Relaxed structures from a DFT study of an O vacancy near the interface of amorphous SiO2 on amorphous InGaZnO4 (model 2)

They can include metastable forms and reference structures, such as a clean host or a free molecule. Learned potentials proposed many of the starting structures, and made any amorphous part.

A periodic cell (Ga20In20O149Si35Zn20, charge +2), relaxed in r2SCAN:
244
Lattice="11 0 0 0 11 0 0 0 26.7144" pbc="T T T"
In 8.376 5.755 0.025
O 7.006 1.462 0.146
In 0.035 9.085 0.092
Zn 9.047 1.216 0.209
O 3.555 9.086 0.165
O 7.266 3.948 0.526
Zn 10.757 3.566 0.591
O 6.723 6.905 0.75
Zn 5.904 0.164 0.914
O 6.826 9.487 0.915
Ga 2.597 10.553 1.115
O 9.767 10.625 1.054
Zn 2.685 7.598 1.234
O 9.795 7.933 1.382
Zn 2.383 2.587 1.675
O 3.969 6.266 1.695
O 4.278 0.075 1.819
O 9.576 2.457 1.794
O 1.493 9.222 1.838
O 1.054 4.103 2.004
O 9.106 5.383 2.062
O 1.675 0.885 2.204
Zn 10.73 6.597 2.347
In 8.475 9.268 2.308
Zn 10.577 0.779 2.467
In 7.909 3.465 2.57
In 5.738 6.679 2.589
O 1.514 6.877 2.93
O 3.509 3.314 3.007
In 2.842 5.261 3.169
O 6.642 2.041 3.414
O 7.486 7.659 3.466
Ga 4.624 10.267 3.475
O 6.781 5.092 3.629
O 8.998 10.884 3.557
Ga 1.67 8.62 3.656
O 3.582 8.767 3.733
In 0.081 3.631 3.774
Ga 8.525 6.013 3.814
O 6.434 10.201 3.785
Zn 4.83 2.386 4.009
O 0.157 1.638 4.218
Zn 1.967 0.88 4.291
O 9.169 4.088 4.388
O 4.45 6.25 4.43
O 10.1 6.746 4.432
O 3.924 0.606 4.541
Ga 7.37 0.706 4.481
O 0.943 10.041 4.645
O 1.561 4.686 5.046
Zn 6.939 8.666 5.148
Zn 10.094 0.025 5.181
Ga 5.77 5.158 5.312
Ga 3.753 7.706 5.472
O 4.625 3.635 5.602
O 1.828 7.801 5.556
O 8.694 1.343 5.696
O 5.082 8.999 5.987
O 8.432 9.56 6.045
O 2.306 1.857 6.122
Ga 2.797 3.652 6.058
In 0.267 6.36 6.14
O 6.652 6.768 6.136
O 6.243 0.959 6.25
In 9.053 3.316 6.405
O 7.074 4.262 6.395
Ga 1.147 9.494 6.489
In 4.404 10.996 6.557
O 0.019 0.003 6.916
O 9.552 5.376 7.148
O 3.995 6.687 7.078
Zn 6.144 2.73 7.216
Zn 7.925 0.45 7.346
Ga 0.894 1.561 7.314
Ga 7.737 5.847 7.331
O 2.736 9.901 7.306
O 10.896 3.093 7.39
O 10.925 8.354 7.482
Zn 5.565 7.768 7.554
Ga 9.106 8.855 7.572
O 2.842 4.077 7.835
O 7.988 2.345 8.118
O 1.106 6.121 8.195
Ga 2.98 5.899 8.361
O 8.186 7.477 8.391
O 4.478 0.611 8.64
Zn 0.035 4.533 8.728
Zn 3.457 2.483 8.8
O 8.447 10.171 8.756
O 1.768 1.476 8.934
O 5.416 3.056 8.975
O 7.117 5.33 9.052
O 5.414 8.803 9.095
Ga 0.691 7.843 9.289
In 3.486 9.76 9.269
O 2.604 7.773 9.644
Ga 8.588 2.691 9.816
Ga 8.685 6.18 9.841
O 10.008 1.532 9.927
Ga 5.625 4.648 9.917
O 4.016 5.608 9.902
Zn 9.948 10.585 10.014
O 0.63 9.607 10.091
O 9.428 4.391 10.153
O 10.308 7.091 10.227
In 7.144 8.956 10.212
Ga 0.73 2.041 10.319
In 5.251 1.258 10.58
O 1.03 3.888 10.608
O 3.713 2.686 10.768
O 7.401 2.06 11.119
Ga 3.596 7.095 11.191
O 7.853 7.123 11.207
O 3.54 10.677 11.178
O 6.19 10.525 11.394
Ga 2.723 4.042 11.474
O 8.822 9.74 11.465
O 5.925 4.653 11.719
O 0.865 1.165 11.869
Zn 10.569 4.628 11.88
O 5.252 7.706 11.867
In 1.559 10.191 11.929
O 2.816 5.758 12.248
In 9.599 7.918 12.305
O 2.735 8.421 12.444
In 7.772 0.353 12.499
Zn 6.895 3.317 12.71
In 4.61 9.541 12.682
In 6.65 6.319 12.802
O 10.781 6.27 12.785
O 2.528 3.37 13.188
Zn 1.416 7.118 13.293
O 6.157 1.686 13.41
O 0.24 8.915 13.382
O 10.308 3.406 13.496
O 8.071 4.696 13.505
In 0.948 2.05 13.754
O 8.049 7.595 13.853
O 1.534 0.018 14.028
O 9.103 0.332 14.002
In 3.284 4.938 14.244
O 5.396 10.415 14.321
O 5.229 5.817 14.39
Si 9.179 4.028 14.527
Si 5.481 0.971 14.74
Si 0.783 9.767 14.702
O 4.004 1.561 15.075
O 2.127 6.455 15.103
O 8.315 2.883 15.279
Si 8.026 7.906 15.456
O 1.907 8.988 15.524
Si 9.134 10.645 15.465
O 1.552 2.624 15.603
O 8.013 9.497 15.624
O 9.858 4.904 15.726
O 4.244 7.862 15.733
O 10.603 10.045 15.732
Si 5.266 6.609 15.849
O 6.414 1.295 16.036
Si 2.659 7.695 16.046
Si 3.045 2.389 16.077
O 3.794 3.916 16.133
O 6.716 7.215 16.095
O 9.241 7.296 16.316
Si 7.859 1.9 16.48
O 8.917 0.709 16.64
Si 9.507 5.855 17.011
Si 4.607 4.843 17.272
O 3.039 1.821 17.565
O 2.503 7.554 17.63
O 5.913 4.089 17.794
O 8.231 5.25 17.812
O 7.936 2.609 17.917
O 10.624 6.113 18.15
O 0.677 0.759 18.408
Si 7.395 4.022 18.448
O 3.632 4.982 18.537
Si 1.957 1.737 18.756
O 1.383 3.18 19.205
Si 2.542 7.952 19.202
O 9.843 9.742 19.292
O 2.956 9.486 19.461
Si 10.814 0.032 19.582
Si 10.857 6.529 19.714
O 1.103 7.549 19.791
O 2.86 1.099 19.942
O 3.628 7.088 20.012
O 7.393 4.014 20.059
Si 3.798 5.494 20.08
O 9.881 1.113 20.371
O 9.665 7.386 20.431
O 0.14 5.137 20.514
Si 2.536 10.633 20.534
Si 1.274 3.977 20.614
Si 9.278 8.953 20.637
O 5.253 5.281 20.674
O 0.939 10.535 20.657
O 2.684 4.714 20.942
O 7.689 9.019 21.021
Si 6.509 4.531 21.321
Si 9.396 0.568 21.826
O 1.017 2.858 21.762
O 9.814 9.949 21.873
O 7.776 0.525 21.961
O 3.188 10.526 21.984
O 5.923 3.32 22.226
O 7.354 5.566 22.206
O 5.642 9.886 22.347
Si 7.234 10 22.261
O 10.074 1.503 22.956
Si 4.402 10.659 23.015
Si 0.489 2.273 23.161
O 4.885 1.163 23.343
O 9.616 4.985 23.387
O 8.896 7.415 23.407
Si 8.273 5.906 23.485
Si 5.338 2.685 23.572
O 7.815 9.705 23.764
O 1.418 1.243 24.038
O 3.988 3.423 24.168
O 0.496 3.502 24.208
O 0.939 6.044 24.288
Si 8.888 8.681 24.414
O 3.911 9.986 24.403
Si 10.787 4.912 24.47
O 6.481 2.838 24.735
O 3.216 7.409 24.817
O 7.528 5.646 24.872
O 10.297 9.258 24.899
Si 2.06 6.419 25.391
Si 4.022 8.709 25.372
O 5.602 8.354 25.469
Si 1.234 1.308 25.654
Si 3.491 3.575 25.693
O 8.2 8.146 25.827
O 2.772 5.006 25.913
O 10.234 4.932 26.027
O 10.815 1.87 26.209
O 2.406 2.41 26.258
Si 6.382 2.919 26.348
O 1.555 10.86 26.305
O 1.311 7.189 26.611
Si 6.763 8.252 26.555
O 4.782 3.212 26.662

A periodic cell (Ga20In20O149Si35Zn20, charge +1, net moment 1 μB), relaxed in r2SCAN:
244
Lattice="11 0 0 0 11 0 0 0 26.7144" pbc="T T T"
In 10.942 9.025 0.041
In 8.341 5.805 0.078
O 3.465 9.057 0.119
Zn 8.965 1.159 0.249
O 6.939 1.464 0.153
O 7.19 3.966 0.541
Zn 10.671 3.52 0.621
O 6.64 6.919 0.725
Zn 5.841 0.172 0.946
O 6.757 9.493 0.89
O 9.694 10.539 0.986
Ga 2.502 10.502 1.106
Zn 2.63 7.562 1.23
O 9.677 7.796 1.267
Zn 2.306 2.537 1.727
O 3.916 6.235 1.685
O 4.189 0.036 1.785
O 9.501 2.405 1.814
O 1.394 9.161 1.812
O 0.977 4.07 2.015
O 9.026 5.335 2.093
O 1.586 0.83 2.166
In 8.448 9.227 2.246
Zn 10.672 6.554 2.318
Zn 10.533 0.71 2.439
In 7.856 3.457 2.576
In 5.685 6.646 2.586
O 3.471 3.305 2.987
O 1.441 6.822 2.95
In 2.797 5.234 3.172
O 6.59 2.013 3.376
O 7.428 7.645 3.449
Ga 4.544 10.257 3.454
Ga 1.593 8.587 3.626
O 8.932 10.792 3.552
O 6.726 5.071 3.671
O 3.502 8.75 3.672
O 6.351 10.202 3.739
In 0.019 3.593 3.788
Ga 8.457 5.998 3.834
Zn 4.802 2.401 4.001
Zn 1.902 0.823 4.246
O 0.141 1.629 4.258
Ga 7.365 0.663 4.397
O 9.114 4.082 4.409
O 4.424 6.249 4.405
O 10.029 6.763 4.41
O 3.848 0.628 4.476
O 0.888 10.01 4.623
O 1.517 4.629 5.068
Zn 6.871 8.696 5.091
Zn 10.087 0.107 5.157
Ga 5.707 5.148 5.359
Ga 3.705 7.717 5.41
O 1.787 7.78 5.535
O 4.553 3.637 5.585
O 8.6 1.321 5.654
O 5.003 9.024 5.899
In 0.247 6.337 6.048
Ga 2.75 3.582 6.092
O 8.263 9.549 6.145
O 6.675 6.731 6.163
O 6.159 0.962 6.288
O 2.348 1.767 6.279
In 8.965 3.239 6.38
In 4.275 0.102 6.497
O 6.996 4.227 6.487
Ga 1.072 9.482 6.455
O 4.01 6.667 6.992
O 10.974 10.97 6.965
O 9.528 5.335 7.114
O 2.681 9.883 7.231
Zn 7.846 0.357 7.293
Zn 6.143 2.654 7.319
O 10.847 3.018 7.31
Ga 0.87 1.504 7.407
Ga 7.721 5.796 7.392
Zn 5.563 7.801 7.431
O 10.862 8.3 7.429
Ga 9.053 8.821 7.591
O 2.8 4.07 7.857
O 1.07 6.069 8.117
O 8.091 2.257 8.171
Ga 2.982 5.897 8.273
Zn 10.896 4.54 8.474
O 8.22 7.412 8.474
O 4.334 0.657 8.589
O 8.451 10.135 8.814
Zn 3.357 2.528 8.909
O 5.54 8.96 8.877
O 1.586 1.608 9.115
O 5.433 3.009 9.077
In 3.559 9.664 9.099
O 7.304 5.188 9.162
Ga 0.705 7.777 9.175
O 2.631 7.675 9.437
O 4.154 5.609 9.736
Ga 8.653 2.719 9.835
Ga 5.709 4.613 9.931
Ga 8.822 6.167 9.888
O 0.645 9.558 9.951
Zn 9.979 10.549 9.961
O 9.673 4.363 10.162
In 7.115 8.887 10.229
O 10.447 7.044 10.292
In 5.254 1.212 10.441
O 9.944 1.493 10.385
Ga 0.736 1.95 10.659
O 3.687 2.535 10.927
Ga 3.7 6.944 10.984
O 3.588 10.541 10.999
O 7.382 2.203 11.142
O 8.037 7.114 11.291
O 5.394 7.743 11.405
O 6.234 10.566 11.424
O 8.886 9.727 11.517
O 1.144 3.511 11.63
In 1.672 9.963 11.733
O 5.916 4.779 11.762
Ga 2.978 3.817 11.945
Zn 10.66 4.735 11.989
O 0.909 0.852 12.117
O 2.781 8.153 12.132
In 7.96 0.483 12.282
O 3.068 5.642 12.304
In 9.765 7.964 12.364
In 4.553 9.424 12.508
Zn 6.723 3.347 12.733
In 6.721 6.514 12.791
O 10.884 6.324 12.967
Zn 1.638 6.965 13.244
O 0.448 9.044 13.366
O 6.376 1.59 13.516
O 3.799 3.533 13.614
O 10.033 3.533 13.609
In 0.339 1.928 13.748
O 7.751 4.762 13.75
O 2.679 10.288 13.773
O 9.296 0.646 13.871
O 8.215 7.646 13.966
O 5.312 7.858 14.005
In 4.244 5.609 14.231
O 5.461 10.342 14.408
Si 1.346 9.822 14.52
Si 8.921 4.099 14.672
Si 5.696 0.935 14.822
O 1.756 2.613 15.013
Si 3.317 2.826 15.004
O 2.703 6.789 15.016
O 0.403 0.079 15.076
O 4.269 1.54 15.233
Si 5.473 8.901 15.239
Si 9.764 10.905 15.235
O 8.182 2.872 15.432
O 9.411 9.367 15.435
Si 8.3 8.193 15.489
O 9.601 4.952 15.88
O 1.565 8.945 15.854
O 3.869 4.047 16.035
O 6.873 8.805 15.985
O 6.665 0.912 16.114
Si 2.783 7.937 16.176
O 4.202 8.75 16.188
O 9.28 0.74 16.521
Si 8.003 1.731 16.547
O 8.659 7.18 16.667
Si 9.06 5.723 17.212
Si 4.029 3.685 17.641
O 3.01 2.412 17.665
O 2.642 7.401 17.665
O 7.749 4.963 17.809
O 7.914 2.337 18.026
O 5.582 3.41 17.974
O 0.672 0.879 18.347
O 10.168 5.921 18.366
Si 7.103 3.649 18.521
O 3.567 4.87 18.608
Si 1.923 1.881 18.756
Si 2.488 7.867 19.204
O 9.829 9.829 19.242
O 1.235 3.213 19.349
Si 10.798 0.13 19.53
O 2.898 9.409 19.452
O 0.971 7.503 19.581
O 2.898 1.067 19.766
Si 10.717 6.511 19.783
O 7.215 3.739 20.123
Si 3.745 5.421 20.137
O 3.476 6.998 20.119
O 9.864 1.194 20.341
Si 2.528 10.641 20.445
O 9.63 7.479 20.502
Si 9.249 9.05 20.6
O 0.93 10.616 20.578
O 0.129 5.213 20.676
O 5.23 5.252 20.67
Si 1.212 4.005 20.76
O 7.655 9.118 20.94
O 2.676 4.637 21.053
Si 6.403 4.405 21.366
Si 9.341 0.639 21.789
O 9.794 10.037 21.82
O 7.719 0.582 21.898
O 0.967 2.857 21.861
O 3.177 10.604 21.894
O 7.311 5.392 22.23
Si 7.19 10.052 22.215
O 5.717 3.246 22.254
O 5.6 9.903 22.305
O 9.975 1.546 22.958
Si 4.337 10.622 22.999
Si 0.404 2.261 23.239
O 8.711 7.39 23.34
O 9.575 4.986 23.417
O 4.822 1.088 23.462
Si 8.195 5.853 23.509
Si 5.22 2.633 23.644
O 7.806 9.745 23.692
O 1.316 1.198 24.068
O 3.863 3.356 24.214
O 0.413 3.474 24.29
O 0.893 5.999 24.296
O 3.764 9.857 24.29
Si 8.808 8.649 24.359
Si 10.722 4.899 24.524
O 6.391 2.854 24.756
O 3.185 7.306 24.826
O 10.257 9.124 24.814
O 7.489 5.618 24.913
Si 3.936 8.654 25.345
Si 2.005 6.359 25.415
O 5.53 8.374 25.428
Si 1.146 1.253 25.692
Si 3.397 3.514 25.751
O 8.098 8.174 25.772
O 2.677 4.941 25.961
O 10.173 4.927 26.071
O 10.731 1.827 26.23
O 2.329 2.338 26.29
O 1.464 10.788 26.284
Si 6.316 2.925 26.378
Si 6.678 8.266 26.53
O 1.252 7.149 26.609
O 4.708 3.177 26.692

A periodic cell (Ga20In20O149Si35Zn20), relaxed in r2SCAN:
244
Lattice="11 0 0 0 11 0 0 0 26.7144" pbc="T T T"
In 8.345 5.794 0.088
O 3.474 9.048 0.134
In 10.949 9.017 0.06
O 6.941 1.445 0.15
Zn 8.969 1.141 0.251
O 7.195 3.95 0.53
Zn 10.666 3.507 0.628
O 6.645 6.913 0.725
O 6.768 9.489 0.896
Zn 5.861 0.175 1.005
O 9.699 10.526 0.994
Ga 2.506 10.498 1.119
Zn 2.632 7.556 1.243
O 9.677 7.784 1.273
Zn 2.301 2.523 1.739
O 3.921 6.221 1.673
O 4.192 0.026 1.801
O 9.489 2.389 1.8
O 1.389 9.156 1.812
O 0.973 4.055 2.018
O 9.025 5.316 2.089
O 1.587 0.82 2.173
Zn 10.668 6.54 2.33
In 8.448 9.214 2.264
Zn 10.528 0.703 2.452
In 7.851 3.434 2.579
In 5.685 6.632 2.584
O 1.446 6.814 2.933
O 3.495 3.304 2.957
In 2.801 5.223 3.169
O 6.579 1.982 3.356
O 7.431 7.625 3.449
Ga 4.54 10.235 3.471
Ga 1.58 8.576 3.631
O 8.92 10.783 3.555
O 6.721 5.052 3.659
O 3.49 8.732 3.658
O 6.35 10.18 3.728
In 0.023 3.591 3.803
Ga 8.455 5.974 3.835
Zn 4.793 2.38 4
O 0.124 1.62 4.24
Zn 1.892 0.816 4.28
Ga 7.342 0.649 4.423
O 9.107 4.066 4.399
O 4.423 6.238 4.389
O 10.034 6.738 4.396
O 3.847 0.611 4.487
O 0.877 10.001 4.622
O 1.521 4.624 5.052
Zn 6.874 8.674 5.102
Zn 10.073 0.091 5.161
Ga 5.699 5.136 5.355
Ga 3.693 7.703 5.399
O 1.772 7.768 5.521
O 8.603 1.321 5.648
O 4.543 3.625 5.569
O 4.997 9.007 5.875
Ga 2.741 3.571 6.09
In 0.23 6.337 6.066
O 8.272 9.536 6.138
O 6.173 0.938 6.245
O 2.311 1.764 6.241
O 6.661 6.722 6.153
In 8.968 3.234 6.386
In 4.295 0.065 6.504
O 6.994 4.217 6.46
Ga 1.058 9.475 6.463
O 3.993 6.647 6.959
O 10.967 10.968 6.955
O 9.521 5.326 7.086
O 2.678 9.868 7.216
Zn 7.86 0.354 7.303
Zn 6.145 2.638 7.288
O 10.845 3.017 7.327
Ga 0.864 1.498 7.415
Ga 7.72 5.796 7.381
Zn 5.535 7.779 7.438
O 10.845 8.291 7.425
Ga 9.031 8.812 7.611
O 2.786 4.059 7.847
O 1.047 6.053 8.109
O 8.081 2.245 8.154
Ga 2.962 5.893 8.258
Zn 10.869 4.54 8.513
O 8.194 7.402 8.474
O 4.343 0.646 8.568
O 5.53 8.993 8.835
O 8.423 10.127 8.817
Zn 3.354 2.525 8.915
O 5.42 2.993 9.026
O 1.616 1.554 9.099
O 7.297 5.172 9.119
In 3.536 9.669 9.105
Ga 0.676 7.766 9.193
O 2.604 7.674 9.394
O 4.186 5.643 9.659
Ga 8.66 2.686 9.825
Ga 5.697 4.598 9.884
Ga 8.764 6.149 9.924
O 0.603 9.548 9.953
Zn 9.93 10.527 9.997
O 9.631 4.347 10.156
O 9.977 1.477 10.32
O 10.402 7.021 10.284
In 7.051 8.851 10.265
In 5.262 1.225 10.429
Ga 0.746 1.965 10.629
O 3.715 2.551 10.924
Ga 3.693 6.951 10.946
O 3.538 10.572 10.982
O 7.398 2.135 11.111
O 7.988 7.08 11.338
O 5.365 7.758 11.337
O 1.161 3.606 11.393
O 6.186 10.574 11.438
O 8.831 9.704 11.535
O 5.954 4.726 11.68
In 1.624 9.976 11.737
Ga 2.96 3.856 11.892
Zn 10.695 4.74 11.973
O 0.94 0.918 12.123
O 2.737 8.172 12.086
O 3.075 5.661 12.196
In 7.902 0.445 12.34
In 9.727 7.924 12.407
In 4.504 9.446 12.482
Zn 6.84 3.38 12.667
In 6.625 6.48 12.859
O 10.928 6.324 12.96
Zn 1.732 6.865 13.214
O 0.366 9.095 13.337
O 6.413 1.691 13.537
O 10.208 3.534 13.637
O 7.939 4.727 13.627
O 3.49 3.595 13.656
In 0.379 1.853 13.835
O 2.622 10.287 13.778
O 9.281 0.619 13.901
O 5.342 8.134 13.9
O 8.195 7.617 14.001
In 4.443 5.542 14.289
Si 1.3 9.773 14.514
O 5.439 10.522 14.47
Si 9.047 4.12 14.636
Si 5.698 1.086 14.851
O 2.8 6.758 14.969
O 0.379 0.026 15.133
Si 3.198 2.877 15.071
O 4.271 1.682 15.242
O 1.674 2.508 15.24
Si 5.455 9.054 15.207
Si 9.739 10.875 15.268
O 8.342 2.902 15.448
Si 8.248 8.204 15.504
O 9.398 9.34 15.464
O 9.633 5.045 15.847
O 1.537 8.847 15.81
O 6.847 8.882 15.974
O 6.659 1.08 16.149
O 3.773 4.085 16.098
Si 2.822 7.907 16.115
O 4.186 8.807 16.149
O 9.257 0.708 16.558
Si 8.054 1.788 16.561
O 8.584 7.217 16.715
Si 9.057 5.761 17.19
O 2.709 7.384 17.625
O 3.074 2.381 17.747
Si 4.038 3.69 17.668
O 7.762 4.984 17.795
O 7.971 2.387 18.048
O 5.606 3.44 17.952
O 0.697 0.881 18.379
O 10.165 5.941 18.35
Si 7.119 3.681 18.513
O 3.588 4.854 18.669
Si 1.949 1.877 18.8
Si 2.507 7.868 19.148
O 9.818 9.844 19.251
O 1.258 3.22 19.37
O 2.908 9.414 19.409
Si 10.811 0.124 19.543
O 0.978 7.522 19.508
O 2.885 1.062 19.849
Si 10.733 6.531 19.751
O 7.198 3.783 20.117
O 3.454 7.013 20.123
Si 3.743 5.441 20.177
O 9.893 1.195 20.366
O 9.659 7.491 20.505
Si 2.527 10.601 20.451
Si 9.258 9.054 20.606
O 0.93 10.562 20.581
O 0.148 5.24 20.657
O 5.222 5.307 20.74
Si 1.218 4.024 20.771
O 7.665 9.111 20.956
O 2.676 4.655 21.099
Si 6.405 4.432 21.376
Si 9.353 0.638 21.804
O 9.799 10.035 21.835
O 7.729 0.58 21.907
O 0.947 2.881 21.874
O 3.177 10.503 21.899
O 7.337 5.399 22.238
Si 7.205 10.049 22.229
O 5.73 3.26 22.256
O 5.617 9.894 22.327
O 9.977 1.546 22.979
Si 4.338 10.604 22.998
Si 0.406 2.267 23.251
O 4.792 1.096 23.406
O 9.595 4.986 23.424
O 8.732 7.391 23.352
Si 8.216 5.853 23.517
Si 5.216 2.629 23.631
O 7.823 9.747 23.705
O 1.325 1.199 24.067
O 3.866 3.354 24.214
O 0.425 3.473 24.31
O 0.909 5.997 24.298
O 3.785 9.873 24.318
Si 8.823 8.649 24.372
Si 10.738 4.9 24.536
O 6.388 2.82 24.749
O 3.195 7.314 24.826
O 10.271 9.124 24.828
O 7.505 5.612 24.917
Si 2.019 6.362 25.418
O 5.54 8.368 25.435
Si 3.947 8.656 25.36
Si 1.155 1.248 25.694
Si 3.404 3.51 25.753
O 8.107 8.171 25.778
O 2.693 4.943 25.959
O 10.185 4.928 26.08
O 10.736 1.814 26.228
O 2.333 2.339 26.289
O 1.482 10.785 26.284
Si 6.32 2.905 26.373
Si 6.688 8.265 26.538
O 1.262 7.148 26.608
O 4.715 3.167 26.686

A periodic cell (Ga20In20O149Si35Zn20), relaxed in r2SCAN:
244
Lattice="11 0 0 0 11 0 0 0 26.7144" pbc="T T T"
In 10.947 9.073 0.028
In 8.356 5.84 0.074
Zn 8.992 1.209 0.218
O 6.948 1.5 0.193
Zn 10.695 3.56 0.613
O 7.184 4.013 0.567
O 6.594 6.938 0.679
O 6.754 9.514 0.867
Zn 5.853 0.199 0.968
O 9.704 10.586 0.968
Ga 2.495 10.559 1.063
Zn 2.637 7.62 1.183
O 9.689 7.846 1.253
Zn 2.323 2.586 1.741
O 3.912 6.308 1.679
O 4.185 0.043 1.769
O 9.513 2.439 1.772
O 1.428 9.197 1.792
O 0.988 4.103 2.018
O 1.588 0.88 2.132
O 9.047 5.38 2.069
In 8.452 9.286 2.235
Zn 10.68 6.613 2.326
Zn 10.525 0.766 2.447
In 7.883 3.482 2.582
In 5.695 6.692 2.571
O 3.529 3.378 2.944
O 1.454 6.87 2.945
In 2.825 5.295 3.19
O 6.594 2.06 3.379
O 7.445 7.692 3.417
Ga 4.546 10.314 3.463
O 8.946 10.849 3.545
O 6.742 5.115 3.647
Ga 1.621 8.63 3.629
O 3.524 8.802 3.69
O 6.358 10.253 3.714
In 0.065 3.658 3.827
Ga 8.465 6.035 3.821
Zn 4.806 2.459 4.029
Zn 1.91 0.855 4.235
O 0.171 1.679 4.248
Ga 7.358 0.714 4.42
O 9.13 4.1 4.387
O 4.452 6.31 4.399
O 10.045 6.784 4.392
O 3.84 0.683 4.477
O 0.902 10.057 4.622
O 1.559 4.674 5.087
Zn 6.877 8.743 5.071
Zn 10.114 0.161 5.182
Ga 5.729 5.194 5.346
Ga 3.734 7.777 5.433
O 1.813 7.834 5.53
O 4.551 3.708 5.595
O 8.624 1.349 5.662
O 5.041 9.072 5.936
In 0.26 6.402 6.054
O 6.722 6.767 6.112
O 8.273 9.604 6.108
O 6.155 1.052 6.218
Ga 2.778 3.659 6.188
O 2.433 1.832 6.353
In 8.99 3.26 6.39
In 4.264 0.207 6.543
O 7.005 4.261 6.455
Ga 1.106 9.544 6.474
O 0.056 0.056 6.984
O 4.024 6.709 6.993
O 9.552 5.333 7.056
Zn 7.799 0.419 7.3
Zn 6.118 2.725 7.341
O 10.895 3.042 7.319
O 2.715 9.928 7.262
Ga 7.762 5.826 7.354
Zn 5.63 7.792 7.416
O 10.856 8.358 7.375
Ga 0.968 1.566 7.498
Ga 9.046 8.863 7.56
O 2.79 4.226 7.928
O 8.036 2.323 8.147
O 1.033 6.127 8.093
Ga 2.992 6.058 8.348
O 8.284 7.414 8.425
Zn 10.893 4.576 8.476
O 4.667 0.414 8.616
O 8.404 10.166 8.772
O 5.313 3.076 9.083
O 7.33 5.202 9.098
O 5.535 8.617 9.058
In 3.663 9.576 9.106
O 1.745 1.768 9.194
Ga 0.669 7.796 9.154
Zn 3.296 2.995 9.319
O 2.586 7.676 9.446
Ga 8.622 2.715 9.837
O 4.201 5.665 9.801
Ga 8.814 6.168 9.894
O 0.562 9.561 9.897
Zn 9.929 10.604 9.949
Ga 5.766 4.661 9.955
O 10.016 1.547 10.162
O 9.675 4.368 10.162
O 10.442 7.042 10.299
In 7.16 8.925 10.257
In 5.248 1.251 10.446
Ga 0.749 1.928 10.697
O 7.328 2.058 11.032
O 3.47 10.53 10.956
O 3.806 2.636 11.247
Ga 3.69 6.786 11.214
O 8.022 7.153 11.268
O 6.133 10.497 11.425
O 8.86 9.749 11.47
O 6.241 4.782 11.697
O 5.316 7.678 11.737
In 1.586 9.874 11.68
O 1.126 3.338 11.885
Zn 10.717 4.697 11.996
O 0.694 0.708 12.073
O 2.712 8.101 12.169
In 7.825 0.45 12.295
In 9.772 7.971 12.346
O 2.857 5.524 12.357
In 4.44 9.466 12.482
Ga 3.156 3.713 12.604
In 6.792 6.485 12.83
O 10.832 6.29 12.979
Zn 6.296 3.432 13.084
Zn 1.642 6.811 13.322
O 0.389 9.032 13.4
O 6.219 1.478 13.509
In 0.483 2.024 13.642
O 9.943 3.415 13.636
O 2.614 10.313 13.691
O 4.576 4.02 13.833
O 9.019 0.473 13.926
O 7.699 4.826 13.941
O 8.262 7.761 13.961
O 5.54 10.058 14.337
O 2.295 2.811 14.379
O 5.49 7.342 14.399
Si 1.291 9.879 14.48
Si 8.906 4.071 14.718
Si 5.625 0.705 14.792
O 0.329 0.184 14.961
In 4.367 5.643 15.103
O 2.619 6.877 15.112
O 4.11 1.049 15.172
Si 9.695 10.896 15.241
Si 5.562 8.684 15.314
O 8.09 2.924 15.54
Si 8.383 8.183 15.525
O 9.521 9.337 15.604
Si 3.138 2.235 15.674
O 9.811 4.87 15.835
O 1.596 9.143 15.887
O 6.583 0.846 16.085
O 6.961 8.79 16.076
Si 2.732 8.052 16.237
O 4.235 8.722 16.213
O 9.201 0.749 16.517
Si 7.895 1.696 16.556
O 4.11 3.144 16.578
O 8.674 7.021 16.591
O 2.014 1.775 16.747
Si 9.442 5.729 17.168
Si 4.642 4.486 17.298
O 2.551 7.544 17.743
O 6.091 4.245 17.922
O 7.746 2.25 18.061
O 10.634 6.263 18.126
O 0.339 0.635 18.248
O 8.563 4.808 18.154
Si 1.624 1.636 18.305
O 3.652 4.842 18.512
Si 7.455 3.743 18.616
O 1.226 3.039 19.028
O 2.803 0.947 19.206
Si 2.578 7.858 19.33
O 9.797 9.616 19.319
O 3.059 9.362 19.624
Si 10.702 10.953 19.559
Si 10.864 6.5 19.729
O 1.112 7.51 19.896
Si 3.783 5.302 20.062
O 3.603 6.896 20.101
O 7.375 3.704 20.222
O 9.778 1.035 20.342
Si 2.569 10.749 20.292
O 0.129 5.035 20.397
Si 1.201 3.808 20.47
O 9.663 7.3 20.499
O 0.978 10.625 20.524
O 5.22 5.055 20.679
Si 9.241 8.86 20.682
O 2.637 4.47 20.831
O 7.648 8.945 21.018
Si 6.452 4.333 21.398
O 0.92 2.704 21.627
O 3.285 0.05 21.702
Si 9.321 0.512 21.81
O 7.703 0.466 21.896
O 9.802 9.908 21.859
O 5.537 9.888 22.209
Si 7.134 9.957 22.211
O 5.833 3.135 22.282
O 7.24 5.42 22.268
O 9.986 1.47 22.921
Si 4.318 10.695 22.896
Si 0.42 2.226 23.091
O 8.732 7.389 23.341
O 9.555 4.987 23.361
Si 8.187 5.858 23.506
O 4.918 1.033 23.578
Si 5.292 2.597 23.683
O 7.716 9.69 23.706
O 1.337 1.218 23.993
O 0.45 3.499 24.071
O 3.654 9.806 24.069
O 3.921 3.343 24.19
O 0.884 6.013 24.26
Si 10.729 4.883 24.443
Si 8.782 8.649 24.363
O 6.443 2.876 24.796
O 3.187 7.311 24.78
O 10.215 9.172 24.812
O 7.505 5.627 24.921
Si 3.898 8.704 25.236
Si 2.001 6.375 25.376
O 5.505 8.474 25.382
Si 1.136 1.303 25.619
Si 3.413 3.527 25.714
O 8.075 8.162 25.767
O 2.688 4.956 25.902
O 10.183 4.891 25.994
O 10.723 1.902 26.134
O 2.328 2.366 26.23
O 1.427 10.844 26.248
Si 6.326 2.957 26.414
Si 6.64 8.295 26.502
O 1.258 7.173 26.572
O 4.707 3.2 26.683
O 3.413 9.14 26.711
